Relaxed structures from a DFT study of N on O's site in amorphous In-Ga-Zn oxide (In:Ga:Zn = 1:3:2)

They can include metastable forms and reference structures, such as a clean host or a free molecule. Learned potentials proposed many of the starting structures, and made any amorphous part.

A periodic cell (Ga36In12NO95Zn24, charge +1), relaxed in r2SCAN:
168
Lattice="12.7676 0 0 0 12.7676 0 0 0 12.7676" pbc="T T T"
In 2.926 2.367 0.001
Ga 2.461 5.848 0.054
O 8.813 6.327 0.191
Ga 7.214 7.271 0.16
O 11.213 0.274 0.355
O 3.577 4.389 0.359
Ga 9.035 3.814 0.497
In 12.43 4.316 0.589
O 5.893 6.145 0.785
O 4.274 9.002 0.782
Zn 9.295 0.12 1.009
O 0.507 8.467 0.998
O 6.726 0.629 1.109
Ga 11.815 9.548 1.135
Ga 12.443 1.342 1.212
Ga 2.356 9.129 1.195
Ga 8.828 9.989 1.207
O 8.993 2.049 1.317
O 11.606 6.26 1.272
O 10.188 8.74 1.332
N 7.416 8.699 1.43
O 6.372 3.6 1.496
O 2.534 7.221 1.476
Ga 5.453 12.212 1.589
Zn 2.419 12.333 1.611
O 1.253 5.147 1.702
Zn 4.431 7.021 1.858
Zn 5.697 9.472 1.919
Ga 7.267 2.123 1.999
O 2.555 2.556 2.113
O 11.867 2.881 2.079
Ga 0.538 6.889 2.054
In 9.669 6.66 2.178
O 0.745 0.374 2.345
O 9.354 4.496 2.266
O 2.224 10.536 2.363
O 7.798 7.746 2.521
O 8.997 11.376 2.47
O 4.064 0.094 2.584
Ga 2.685 4.295 2.591
Zn 6.139 5.054 2.673
O 11.866 10.325 2.789
O 5.898 11.071 2.979
O 4.193 5.313 3.069
Ga 10.539 3.429 3.239
O 5.202 8.195 3.328
Zn 1.953 1.569 3.656
In 0.742 11.357 3.652
O 7.095 2.014 3.832
O 0.169 7.584 3.761
Zn 10.375 11.379 3.837
Zn 11.286 8.613 3.878
Zn 7.547 11.049 3.987
O 1.849 4.723 4.246
O 9.954 7.21 4.154
Ga 6.816 7.726 4.217
O 10.128 1.931 4.263
O 6.823 5.837 4.334
Ga 4.135 12.016 4.271
O 11.416 4.453 4.547
O 2.289 12.555 4.63
Zn 3.385 5.889 4.738
O 2.836 7.719 4.7
Zn 5.387 1.887 4.76
O 11.902 12.236 4.758
Ga 8.473 1.429 4.866
Ga 4.293 8.765 4.858
O 7.641 9.274 4.858
O 3.56 2.426 5.006
Ga 0.386 4.041 5.028
O 8.674 12.31 4.995
O 0.684 2.187 5.159
Ga 1.164 8.186 5.199
O 10.654 9.892 5.202
O 3.777 10.44 5.211
O 5.461 0.017 5.343
Zn 10.091 5.732 5.426
O 0.957 10.05 5.457
In 11.623 1.278 5.664
O 5.555 7.828 5.821
O 8.724 4.385 5.914
Ga 6.974 4.858 5.916
In 9.185 8.797 6.144
O 5.805 3.389 6.23
Zn 2.384 1.233 6.332
Ga 3.89 3.537 6.487
Ga 2.341 11.068 6.464
O 3.441 5.332 6.608
In 11.923 10.976 6.551
O 8.415 1.633 6.712
O 0.464 4.644 6.816
O 9.878 7.057 6.905
O 0.993 7.426 6.868
Ga 8.798 12.275 6.882
O 3.359 12.48 7.077
Ga 5.207 12.403 7.232
O 10.604 12.627 7.209
O 0.797 12.213 7.28
O 11.281 2.405 7.366
Zn 9.348 3.329 7.421
Ga 1.808 5.84 7.351
O 6.503 5.713 7.543
O 8.918 10.397 7.539
Zn 6.751 2.117 7.624
Ga 5.792 7.42 7.558
O 7.134 12.206 7.629
O 2.894 2.634 7.726
O 5.262 10.541 7.832
Ga 12.124 3.883 8.031
O 2.362 9.906 7.981
O 11.822 9.625 8.076
O 7.104 8.502 8.324
Zn 0.76 8.777 8.314
Ga 7.096 10.432 8.269
O 5.35 1.157 8.394
O 10.455 4.653 8.454
O 4.333 7.678 8.634
Ga 3.996 9.521 8.693
Zn 10.87 0.966 8.84
O 7.643 3.328 8.95
In 10.092 6.699 8.902
Zn 10.278 10.084 9.091
Ga 1.226 12.331 9.055
O 1.91 5.796 9.159
Ga 6.918 5.026 9.265
In 3.792 1.875 9.508
O 12.63 3.755 9.783
Zn 3.801 6.082 9.794
O 8.169 6.236 9.838
O 2.865 12.737 9.766
O 12.696 0.833 9.883
O 9.588 8.504 9.933
Ga 7.808 8.091 10.012
O 10.183 11.871 10.033
O 10.005 2.179 10.086
O 7.417 10.603 10.123
O 0.771 8.138 10.179
O 5.382 4.965 10.269
O 0.624 11.129 10.311
Zn 10.75 3.984 10.393
Ga 0.581 6.284 10.377
Ga 8.254 2.407 10.505
O 11.453 6.261 10.461
O 4.306 9.968 10.48
Ga 0.649 2.382 10.68
O 2.407 2.75 10.74
O 7.646 0.706 10.893
Ga 8.534 11.854 10.878
Ga 0.618 9.542 11.296
In 3.242 11.583 11.444
In 11.803 12.143 11.362
O 3.325 6.787 11.504
O 6.683 8.286 11.452
Zn 6.062 10.193 11.461
O 4.871 2.219 11.644
Zn 3.875 8.52 11.704
O 7.773 3.589 11.868
Zn 6.072 0.795 11.995
O 0.869 5.461 11.963
Zn 10.587 6.388 12.173
O 2.196 9.873 12.205
O 11.904 10.202 12.202
In 5.604 4.236 12.32
O 10.576 4.235 12.301
O 5.242 11.687 12.5
O 0.442 2.404 12.566
O 8.742 11.31 12.633
O 2.551 0.299 12.671

A periodic cell (Ga36In12NO95Zn24, charge +1), relaxed in HSE06:
168
Lattice="12.7676 0 0 0 12.7676 0 0 0 12.7676" pbc="T T T"
Ga 2.452 5.847 0.044
O 8.824 6.354 0.186
Ga 7.219 7.276 0.162
O 11.227 0.281 0.343
O 3.572 4.391 0.34
Ga 9.055 3.785 0.494
In 12.431 4.319 0.581
O 5.892 6.155 0.778
O 4.262 9.003 0.801
Zn 9.319 0.11 1.019
O 0.505 8.472 0.998
O 6.688 0.657 1.118
Ga 12.449 1.35 1.203
Ga 2.347 9.135 1.202
Ga 11.821 9.554 1.151
Ga 8.832 9.984 1.212
O 8.982 2.036 1.32
O 11.613 6.258 1.262
O 10.198 8.75 1.347
N 7.433 8.681 1.448
O 6.379 3.614 1.495
O 2.522 7.223 1.462
Ga 5.457 12.208 1.598
Zn 2.416 12.349 1.626
O 1.251 5.15 1.684
Zn 4.42 7.029 1.855
Zn 5.706 9.455 1.923
Ga 7.261 2.134 2.001
Ga 0.538 6.891 2.045
O 2.568 2.556 2.096
O 11.859 2.885 2.06
O 9.368 4.491 2.247
In 9.675 6.656 2.159
O 0.737 0.382 2.344
O 2.194 10.543 2.358
O 7.803 7.743 2.515
O 9.024 11.37 2.469
O 4.067 0.058 2.603
Ga 2.68 4.296 2.567
Zn 6.125 5.067 2.67
O 11.882 10.328 2.801
O 5.947 11.06 2.944
O 4.177 5.314 3.054
Ga 10.546 3.433 3.233
O 5.209 8.188 3.338
Zn 1.935 1.59 3.65
In 0.744 11.366 3.66
O 7.095 2.015 3.832
O 0.19 7.593 3.754
Zn 10.393 11.366 3.844
Zn 11.292 8.601 3.881
Zn 7.57 11.032 3.977
O 9.975 7.188 4.123
O 1.832 4.709 4.219
Ga 6.825 7.725 4.218
O 10.122 1.942 4.264
O 6.807 5.84 4.346
Ga 4.101 12.035 4.303
O 11.412 4.449 4.545
O 2.271 12.576 4.63
Zn 3.349 5.882 4.722
O 2.847 7.723 4.728
Zn 5.387 1.891 4.767
O 11.909 12.242 4.77
Ga 8.471 1.428 4.863
Ga 4.303 8.768 4.864
O 7.679 9.254 4.851
O 3.554 2.425 5.011
Ga 0.379 4.044 5.026
O 8.674 12.314 4.993
O 0.659 2.195 5.147
Ga 1.172 8.194 5.199
O 10.67 9.886 5.21
O 3.765 10.439 5.204
O 5.441 0.024 5.351
Zn 10.079 5.739 5.421
O 0.964 10.055 5.46
In 11.611 1.285 5.651
O 5.577 7.864 5.832
O 8.709 4.404 5.933
Ga 6.961 4.863 5.926
O 5.793 3.394 6.237
In 9.201 8.815 6.157
Zn 2.393 1.217 6.325
Ga 3.878 3.531 6.489
Ga 2.337 11.046 6.49
O 3.411 5.316 6.593
In 11.927 10.988 6.552
O 8.404 1.634 6.705
O 0.462 4.64 6.813
O 9.879 7.076 6.903
O 0.985 7.427 6.861
Ga 8.796 12.278 6.874
O 3.36 12.46 7.071
Ga 5.207 12.394 7.236
O 10.598 12.628 7.205
Ga 1.794 5.843 7.349
O 0.805 12.19 7.301
O 11.283 2.4 7.352
Zn 9.346 3.327 7.418
O 6.485 5.718 7.549
O 8.914 10.401 7.536
Zn 6.74 2.12 7.63
Ga 5.801 7.434 7.56
O 7.133 12.2 7.614
O 2.904 2.611 7.725
O 5.265 10.542 7.85
Ga 12.123 3.873 8.021
O 2.371 9.885 7.992
O 11.822 9.644 8.065
O 7.101 8.512 8.34
Zn 0.749 8.777 8.317
Ga 7.1 10.438 8.277
O 5.346 1.142 8.4
O 10.466 4.654 8.437
O 4.345 7.684 8.634
Ga 4.003 9.52 8.707
Zn 10.881 0.969 8.837
In 10.088 6.687 8.888
O 7.62 3.33 8.958
Zn 10.277 10.084 9.088
Ga 1.216 12.314 9.075
O 1.898 5.81 9.154
Ga 6.909 5.029 9.267
In 3.778 1.837 9.495
O 12.63 3.723 9.766
Zn 3.802 6.096 9.798
O 8.172 6.232 9.816
O 2.86 12.705 9.778
O 12.695 0.819 9.897
O 9.593 8.49 9.91
Ga 7.819 8.08 10.01
O 9.988 2.193 10.055
O 7.424 10.624 10.121
O 10.18 11.866 10.05
O 0.745 8.147 10.19
O 5.393 4.987 10.292
O 0.596 11.12 10.317
Zn 10.762 3.98 10.383
Ga 0.579 6.298 10.378
O 11.451 6.251 10.441
Ga 8.247 2.411 10.504
O 4.304 9.964 10.493
Ga 0.65 2.37 10.682
O 2.41 2.706 10.734
O 7.652 0.713 10.905
Ga 8.535 11.862 10.891
Ga 0.617 9.546 11.312
Zn 6.069 10.196 11.444
In 11.793 12.13 11.365
O 3.298 6.799 11.498
O 6.713 8.294 11.455
In 3.261 11.581 11.465
O 4.876 2.232 11.647
Zn 3.861 8.524 11.726
O 7.785 3.584 11.875
Zn 6.073 0.804 12.004
O 0.862 5.459 11.953
Zn 10.592 6.38 12.162
O 2.196 9.884 12.21
O 11.912 10.21 12.223
In 5.608 4.239 12.326
O 10.584 4.23 12.296
O 5.249 11.683 12.508
O 0.442 2.41 12.561
O 8.738 11.307 12.641
O 2.592 0.302 12.682
In 2.947 2.366 12.757

A periodic cell (Ga36In12NO95Zn24, net moment 1 μB), relaxed in r2SCAN:
168
Lattice="12.7676 0 0 0 12.7676 0 0 0 12.7676" pbc="T T T"
In 2.999 2.391 0.008
Ga 2.464 5.954 0.036
O 8.812 6.322 0.242
O 11.297 0.358 0.361
O 3.53 4.483 0.424
Ga 8.972 3.993 0.535
O 5.642 6.43 0.491
Ga 7.265 7.346 0.534
In 12.438 4.36 0.626
O 4.254 9.251 0.647
Zn 9.387 0.306 1.008
O 0.506 8.46 0.972
N 7.3 9.209 1.03
Ga 2.385 9.182 1.068
Ga 8.888 10.199 1.087
O 6.742 0.75 1.214
Ga 12.551 1.383 1.216
Ga 11.784 9.498 1.156
O 9.018 2.174 1.333
O 11.587 6.323 1.315
O 10.089 8.806 1.422
O 6.664 3.883 1.511
O 2.605 7.299 1.464
Zn 2.458 12.291 1.577
Ga 5.477 12.303 1.635
O 1.247 5.226 1.738
Zn 5.62 9.547 1.921
Ga 7.309 2.258 2.046
Zn 4.43 6.939 2.001
O 2.558 2.599 2.097
O 11.941 2.894 2.115
Ga 0.547 6.937 2.07
O 0.816 0.368 2.334
O 9.428 4.531 2.34
In 9.642 6.676 2.268
O 2.272 10.514 2.371
O 9.046 11.514 2.425
Ga 2.722 4.344 2.539
O 7.495 6.918 2.513
O 4.06 0.144 2.621
O 11.909 10.321 2.785
Zn 6.395 5.157 2.863
O 5.864 11.133 3.042
O 4.276 5.277 3.092
Ga 10.582 3.417 3.251
O 5.214 8.238 3.325
Zn 2.023 1.572 3.62
In 0.8 11.348 3.649
O 0.237 7.623 3.784
Zn 10.419 11.411 3.787
O 7.107 2.115 3.881
Zn 11.348 8.636 3.905
Zn 7.599 11.046 3.902
O 1.892 4.724 4.24
O 10.014 7.234 4.224
Ga 6.839 7.645 4.173
O 10.128 1.926 4.278
Ga 4.173 12.014 4.281
O 11.433 4.437 4.59
O 7.805 9.188 4.554
O 2.314 12.568 4.647
O 6.577 5.816 4.662
O 11.943 12.241 4.734
Zn 5.411 1.895 4.81
Zn 3.457 5.835 4.767
O 2.938 7.685 4.821
Ga 8.469 1.452 4.909
Ga 4.358 8.798 4.907
O 3.583 2.431 4.986
Ga 0.425 4.039 5.023
O 8.634 12.323 4.99
O 0.689 2.177 5.127
Ga 1.244 8.188 5.226
O 10.644 9.937 5.162
O 3.786 10.46 5.256
O 5.462 0.029 5.395
Zn 10.082 5.696 5.472
O 1 10.046 5.476
In 11.631 1.271 5.665
O 5.722 8.057 5.88
O 8.708 4.35 5.977
In 9.198 8.771 6.05
Ga 6.951 4.792 6.114
Zn 2.32 1.183 6.25
O 5.776 3.316 6.378
Ga 3.855 3.495 6.501
In 11.922 10.963 6.528
Ga 2.358 11.054 6.54
O 3.446 5.294 6.647
O 8.408 1.62 6.76
O 0.489 4.623 6.82
O 9.76 7.031 6.921
O 0.997 7.423 6.881
Ga 8.78 12.231 6.869
O 3.349 12.504 7.134
O 10.59 12.602 7.173
O 0.778 12.175 7.303
Ga 5.208 12.359 7.257
O 11.316 2.37 7.392
Ga 1.81 5.841 7.362
Zn 9.367 3.308 7.487
O 8.854 10.337 7.484
O 2.762 2.575 7.649
Ga 5.789 7.454 7.582
Zn 6.747 2.052 7.731
O 6.456 5.732 7.654
O 7.141 12.192 7.681
O 11.719 9.501 7.947
O 5.235 10.537 7.91
Ga 12.162 3.856 8.049
O 2.345 9.906 8.062
Zn 0.707 8.789 8.322
Ga 7.076 10.409 8.339
O 10.507 4.663 8.443
O 5.332 1.076 8.479
O 7.046 8.501 8.469
O 4.275 7.675 8.585
Zn 10.868 0.945 8.849
Ga 3.977 9.513 8.826
In 10.089 6.711 8.908
O 7.615 3.36 8.969
Zn 10.255 10.073 9.045
Ga 1.1 12.205 9.115
O 1.874 5.781 9.171
In 3.578 1.618 9.311
Ga 6.896 5.05 9.359
O 12.662 3.716 9.806
Zn 3.756 6.132 9.792
O 2.755 12.512 9.824
O 12.678 0.795 9.95
O 8.209 6.214 9.885
O 10.128 11.925 9.917
O 9.577 8.517 9.96
O 10.005 2.232 10.059
Ga 7.809 8.042 10.11
O 0.226 10.981 10.135
O 0.68 8.145 10.179
O 7.423 10.653 10.184
O 5.358 5.082 10.341
Zn 10.794 4.018 10.429
Ga 0.566 6.305 10.395
Ga 8.272 2.498 10.534
O 11.429 6.234 10.482
O 4.374 9.858 10.599
Ga 0.673 2.339 10.709
O 2.466 2.604 10.701
Ga 8.506 11.976 10.817
O 7.616 0.811 10.889
Ga 0.521 9.553 11.294
O 3.212 6.933 11.449
In 11.642 12.085 11.393
O 6.654 8.25 11.522
In 3.375 11.47 11.544
Zn 6.125 10.219 11.571
O 7.789 3.704 11.846
Zn 4.637 8.051 11.904
O 4.968 2.386 11.959
O 0.865 5.496 11.986
Zn 6.103 0.905 12.069
Zn 10.588 6.403 12.215
O 11.766 10.144 12.223
O 10.584 4.271 12.347
O 1.95 10.132 12.263
In 5.605 4.381 12.386
O 9.01 11.539 12.543
O 5.371 11.789 12.539
O 0.528 2.465 12.588
O 2.733 0.305 12.679

A periodic cell (Ga36In12NO95Zn24, net moment 1 μB), relaxed in HSE06:
168
Lattice="12.7676 0 0 0 12.7676 0 0 0 12.7676" pbc="T T T"
Ga 2.461 5.96 0.029
O 8.834 6.38 0.236
O 11.306 0.363 0.343
O 3.518 4.487 0.418
Ga 9.023 3.925 0.531
O 5.654 6.427 0.495
Ga 7.271 7.348 0.541
In 12.45 4.365 0.619
O 4.257 9.223 0.672
Zn 9.403 0.285 1.019
O 0.507 8.463 0.974
N 7.316 9.204 1.048
Ga 2.387 9.183 1.075
Ga 8.904 10.193 1.096
O 6.737 0.745 1.228
Ga 12.556 1.389 1.201
Ga 11.8 9.512 1.168
O 9.008 2.15 1.343
O 11.59 6.317 1.31
O 10.112 8.82 1.448
O 6.622 3.861 1.532
O 2.592 7.297 1.456
Zn 2.452 12.306 1.584
Ga 5.48 12.296 1.641
O 1.242 5.23 1.729
Zn 5.623 9.543 1.937
Zn 4.421 6.955 1.994
Ga 7.297 2.255 2.051
O 2.566 2.601 2.08
O 11.929 2.896 2.089
Ga 0.542 6.939 2.063
O 0.805 0.376 2.33
O 9.44 4.515 2.312
In 9.639 6.66 2.251
O 2.253 10.521 2.364
O 9.061 11.504 2.431
Ga 2.725 4.348 2.511
O 7.497 6.907 2.516
O 4.062 0.122 2.623
O 11.926 10.331 2.794
Zn 6.383 5.165 2.861
O 5.881 11.132 3.036
O 4.262 5.29 3.081
Ga 10.593 3.419 3.249
O 5.219 8.232 3.34
Zn 2.008 1.589 3.61
In 0.804 11.355 3.654
O 0.241 7.63 3.778
Zn 10.435 11.398 3.792
O 7.112 2.107 3.885
Zn 11.338 8.623 3.895
Zn 7.609 11.033 3.904
O 1.881 4.707 4.215
O 10.012 7.215 4.196
Ga 6.843 7.636 4.174
O 10.128 1.937 4.286
Ga 4.157 12.017 4.288
O 11.433 4.438 4.583
O 7.811 9.17 4.572
O 2.308 12.578 4.634
Zn 3.418 5.839 4.75
O 6.582 5.817 4.669
O 11.949 12.246 4.745
Zn 5.413 1.895 4.816
O 2.934 7.695 4.828
Ga 8.472 1.448 4.91
Ga 4.361 8.795 4.916
O 3.582 2.43 4.986
Ga 0.421 4.041 5.018
O 8.634 12.325 4.992
O 0.671 2.182 5.117
Ga 1.241 8.197 5.221
O 10.655 9.926 5.167
O 3.779 10.458 5.249
O 5.445 0.029 5.394
Zn 10.074 5.707 5.472
O 1.003 10.053 5.473
In 11.626 1.274 5.657
O 5.719 8.06 5.89
O 8.697 4.374 6.005
Ga 6.939 4.801 6.125
In 9.205 8.784 6.057
Zn 2.33 1.176 6.23
O 5.764 3.326 6.38
Ga 3.845 3.497 6.492
In 11.925 10.972 6.524
O 3.417 5.285 6.631
Ga 2.356 11.041 6.55
O 8.399 1.624 6.756
O 0.484 4.623 6.815
O 9.784 7.059 6.922
O 0.992 7.426 6.871
Ga 8.78 12.232 6.866
O 3.347 12.494 7.126
O 10.586 12.602 7.171
O 0.78 12.158 7.312
Ga 5.208 12.352 7.251
O 11.318 2.367 7.379
Ga 1.795 5.845 7.359
Zn 9.367 3.305 7.489
O 8.851 10.339 7.48
O 2.761 2.565 7.634
Ga 5.792 7.465 7.589
Zn 6.736 2.062 7.733
O 6.439 5.737 7.664
O 7.139 12.187 7.665
O 5.238 10.539 7.916
Ga 12.161 3.849 8.04
O 11.732 9.538 7.952
O 2.354 9.893 8.06
Zn 0.704 8.789 8.324
Ga 7.079 10.415 8.34
O 10.517 4.666 8.432
O 5.32 1.07 8.468
O 7.042 8.51 8.481
O 4.287 7.684 8.6
Zn 10.876 0.945 8.849
Ga 3.981 9.517 8.833
In 10.071 6.697 8.903
O 7.588 3.362 8.987
Zn 10.249 10.067 9.043
Ga 1.091 12.196 9.119
O 1.862 5.796 9.166
In 3.553 1.583 9.27
Ga 6.878 5.053 9.365
O 12.669 3.69 9.788
Zn 3.753 6.138 9.798
O 2.747 12.499 9.819
O 8.198 6.215 9.872
O 9.57 8.503 9.945
O 10.135 11.925 9.936
O 12.681 0.788 9.954
O 9.987 2.248 10.028
Ga 7.806 8.04 10.115
O 0.667 8.154 10.188
O 7.429 10.674 10.177
O 0.238 10.986 10.161
Zn 10.811 4.014 10.418
O 5.362 5.084 10.367
Ga 0.56 6.318 10.394
Ga 8.266 2.501 10.536
O 11.427 6.231 10.464
O 4.362 9.881 10.601
Ga 0.687 2.331 10.706
O 2.482 2.563 10.691
Ga 8.514 11.98 10.829
O 7.626 0.814 10.906
Ga 0.53 9.555 11.31
In 11.649 12.078 11.393
O 3.219 6.938 11.454
O 6.663 8.271 11.53
Zn 6.11 10.238 11.536
In 3.363 11.481 11.546
O 7.814 3.69 11.873
Zn 4.65 8.042 11.923
O 4.983 2.397 12.004
O 0.862 5.508 11.98
Zn 6.11 0.907 12.088
Zn 10.598 6.404 12.209
O 11.783 10.156 12.239
O 10.605 4.266 12.339
O 1.966 10.127 12.266
In 5.605 4.381 12.409
O 5.356 11.789 12.548
O 0.53 2.472 12.578
O 9.006 11.527 12.55
O 2.73 0.307 12.678
In 3.015 2.386 12.766

A periodic cell (Ga36In12NO95Zn24, charge -1), relaxed in r2SCAN:
168
Lattice="12.7676 0 0 0 12.7676 0 0 0 12.7676" pbc="T T T"
In 2.995 2.392 0.012
Ga 2.465 5.946 0.03
O 8.789 6.372 0.214
O 11.343 0.36 0.385
O 3.521 4.476 0.408
Ga 7.229 7.447 0.446
Ga 8.919 4.008 0.546
In 12.399 4.376 0.622
O 5.73 6.307 0.652
N 7.209 9.376 0.702
O 4.255 9.064 0.766
Zn 9.43 0.311 1.03
O 0.483 8.499 0.986
Ga 2.373 9.173 1.099
Ga 8.809 10.202 1.078
O 6.749 0.744 1.237
Ga 12.586 1.397 1.229
Ga 11.744 9.512 1.171
O 11.574 6.355 1.285
O 9.044 2.174 1.357
O 10.051 8.841 1.449
O 6.765 3.875 1.482
O 2.514 7.264 1.471
Zn 2.462 12.298 1.583
Ga 5.467 12.311 1.663
O 1.194 5.193 1.763
Zn 4.397 7.069 1.929
Zn 5.74 9.541 1.93
Ga 7.333 2.246 2.067
O 2.575 2.611 2.105
O 11.942 2.897 2.117
Ga 0.537 6.94 2.055
In 9.618 6.718 2.234
O 9.451 4.561 2.326
O 0.834 0.384 2.366
O 2.272 10.524 2.382
O 9.027 11.516 2.436
Ga 2.713 4.368 2.529
O 7.522 7.038 2.488
O 4.049 0.159 2.649
Zn 6.352 5.309 2.671
O 11.905 10.33 2.804
O 4.246 5.342 3.044
O 5.845 11.144 3.076
Ga 10.575 3.42 3.238
O 5.226 8.269 3.338
Zn 2.059 1.579 3.632
In 0.799 11.355 3.665
O 0.231 7.624 3.784
Zn 10.41 11.392 3.793
O 7.112 2.082 3.892
Zn 11.339 8.63 3.917
Zn 7.596 11.047 3.912
O 10.005 7.234 4.21
Ga 6.849 7.65 4.164
O 10.129 1.925 4.275
O 1.909 4.715 4.257
Ga 4.183 12.001 4.298
O 11.435 4.425 4.591
O 6.587 5.808 4.581
O 7.783 9.204 4.607
Zn 3.477 5.854 4.743
O 11.937 12.235 4.749
O 2.319 12.557 4.675
Zn 5.416 1.884 4.813
O 2.929 7.698 4.813
Ga 8.48 1.43 4.913
Ga 4.361 8.8 4.908
O 3.586 2.415 4.985
Ga 0.429 4.037 5.019
O 8.64 12.306 5.015
O 0.697 2.175 5.136
Ga 1.236 8.188 5.227
O 10.643 9.928 5.185
O 3.79 10.457 5.285
O 5.469 0.022 5.419
Zn 10.079 5.699 5.442
O 0.997 10.046 5.492
In 11.634 1.273 5.66
O 5.698 8.017 5.878
O 8.703 4.364 5.971
Ga 6.938 4.806 6.05
In 9.184 8.775 6.076
Zn 2.325 1.177 6.259
O 5.773 3.321 6.352
Ga 3.853 3.506 6.482
In 11.92 10.959 6.549
O 3.448 5.305 6.632
Ga 2.362 11.053 6.559
O 8.414 1.616 6.759
O 0.493 4.624 6.823
O 9.81 7.036 6.904
O 1 7.43 6.89
Ga 8.784 12.22 6.896
O 3.356 12.504 7.154
O 10.594 12.601 7.18
O 0.782 12.162 7.329
Ga 5.217 12.352 7.277
O 11.322 2.362 7.392
Ga 1.814 5.844 7.36
Zn 9.358 3.316 7.478
O 8.862 10.336 7.518
O 2.768 2.586 7.641
O 6.441 5.716 7.62
Ga 5.783 7.446 7.583
Zn 6.744 2.053 7.704
O 7.151 12.188 7.724
O 5.248 10.533 7.927
Ga 12.17 3.845 8.05
O 11.73 9.506 7.985
O 2.362 9.904 8.084
Zn 0.722 8.794 8.345
O 10.516 4.645 8.44
O 7.078 8.484 8.425
Ga 7.08 10.401 8.397
O 5.335 1.088 8.476
O 4.287 7.679 8.614
Zn 10.874 0.937 8.852
O 7.629 3.329 8.944
In 10.114 6.696 8.887
Ga 3.995 9.52 8.858
Zn 10.242 10.042 9.075
Ga 1.104 12.208 9.143
O 1.883 5.786 9.171
In 3.58 1.628 9.305
Ga 6.89 5.013 9.319
O 12.659 3.708 9.81
Zn 3.78 6.109 9.8
O 8.245 6.138 9.804
O 2.77 12.52 9.829
O 10.121 11.911 9.909
O 12.677 0.794 9.957
O 9.547 8.475 9.965
O 10.009 2.211 10.071
Ga 7.782 7.945 10.074
O 0.706 8.155 10.205
O 7.41 10.627 10.244
O 0.247 10.99 10.179
O 5.349 5.001 10.298
Zn 10.784 4.007 10.43
Ga 0.576 6.314 10.399
Ga 8.27 2.477 10.524
O 11.444 6.237 10.47
O 4.426 9.885 10.624
Ga 0.673 2.335 10.719
O 2.467 2.605 10.697
Ga 8.505 11.965 10.837
O 7.603 0.797 10.894
Ga 0.55 9.56 11.334
O 6.526 7.936 11.372
In 11.607 12.071 11.413
O 3.243 6.911 11.457
In 3.417 11.5 11.55
O 7.788 3.698 11.814
Zn 4.554 8.206 11.779
Zn 6.351 10.12 11.834
O 4.97 2.379 11.987
O 0.862 5.5 11.989
Zn 6.101 0.891 12.094
Zn 10.548 6.412 12.181
O 11.776 10.138 12.231
O 10.548 4.282 12.341
O 2.022 10.106 12.265
In 5.618 4.383 12.377
O 9.117 11.578 12.538
O 0.531 2.489 12.592
O 5.316 11.814 12.59
O 2.66 0.312 12.674
